Relaxed crystal structures

Zr2S (Pnnm), relaxed in r2SCAN:
{"group": "Pnnm", "cell": {"a": 12.366, "b": 15.341, "c": 3.542}, "sites": [["Zr", "4g", 0.0335, 0.1095, 0], ["Zr", "4g", 0.0863, 0.5817, 0], ["Zr", "4g", 0.2981, 0.7043, 0], ["Zr", "4g", 0.3438, 0.475, 0], ["Zr", "4g", 0.3745, 0.9191, 0], ["Zr", "4g", 0.4247, 0.2511, 0], ["S", "4g", 0.0772, 0.2907, 0], ["S", "4g", 0.1808, 0.8483, 0], ["S", "4g", 0.2531, 0.0792, 0]]}

Hf2S (Pnnm), relaxed in r2SCAN:
{"group": "Pnnm", "cell": {"a": 12.322, "b": 15.47, "c": 3.386}, "sites": [["Hf", "4g", 0.036, 0.1079, 0], ["Hf", "4g", 0.0811, 0.5778, 0], ["Hf", "4g", 0.2873, 0.6995, 0], ["Hf", "4g", 0.3483, 0.4714, 0], ["Hf", "4g", 0.3693, 0.9152, 0], ["Hf", "4g", 0.4322, 0.2496, 0], ["S", "4g", 0.0882, 0.2866, 0], ["S", "4g", 0.1776, 0.8453, 0], ["S", "4g", 0.2549, 0.0711, 0]]}

Hf2Se (Pnnm), relaxed in r2SCAN:
{"group": "Pnnm", "cell": {"a": 12.644, "b": 16.026, "c": 3.465}, "sites": [["Hf", "4g", 0.0359, 0.1099, 0], ["Hf", "4g", 0.0776, 0.578, 0], ["Hf", "4g", 0.2851, 0.6991, 0], ["Hf", "4g", 0.3582, 0.4732, 0], ["Hf", "4g", 0.3719, 0.9211, 0], ["Hf", "4g", 0.4312, 0.2468, 0], ["Se", "4g", 0.0905, 0.2896, 0], ["Se", "4g", 0.1784, 0.847, 0], ["Se", "4g", 0.2547, 0.0715, 0]]}

Ti2S (Pnnm), relaxed in r2SCAN:
{"group": "Pnnm", "cell": {"a": 11.334, "b": 13.992, "c": 3.315}, "sites": [["Ti", "4g", 0.0301, 0.1105, 0], ["Ti", "4g", 0.0893, 0.5793, 0], ["Ti", "4g", 0.3103, 0.7086, 0], ["Ti", "4g", 0.3473, 0.48, 0], ["Ti", "4g", 0.3813, 0.9224, 0], ["Ti", "4g", 0.4113, 0.2433, 0], ["S", "4g", 0.0663, 0.2939, 0], ["S", "4g", 0.1857, 0.8509, 0], ["S", "4g", 0.2541, 0.0889, 0]]}

Ti2S (Pnnm), relaxed in PBEsol:
{"group": "Pnnm", "cell": {"a": 11.221, "b": 13.843, "c": 3.283}, "sites": [["Ti", "4g", 0.0306, 0.1105, 0], ["Ti", "4g", 0.0884, 0.5792, 0], ["Ti", "4g", 0.3097, 0.7083, 0], ["Ti", "4g", 0.3463, 0.4797, 0], ["Ti", "4g", 0.38, 0.9223, 0], ["Ti", "4g", 0.4133, 0.2439, 0], ["S", "4g", 0.0679, 0.2942, 0], ["S", "4g", 0.1848, 0.8503, 0], ["S", "4g", 0.2551, 0.0884, 0]]}
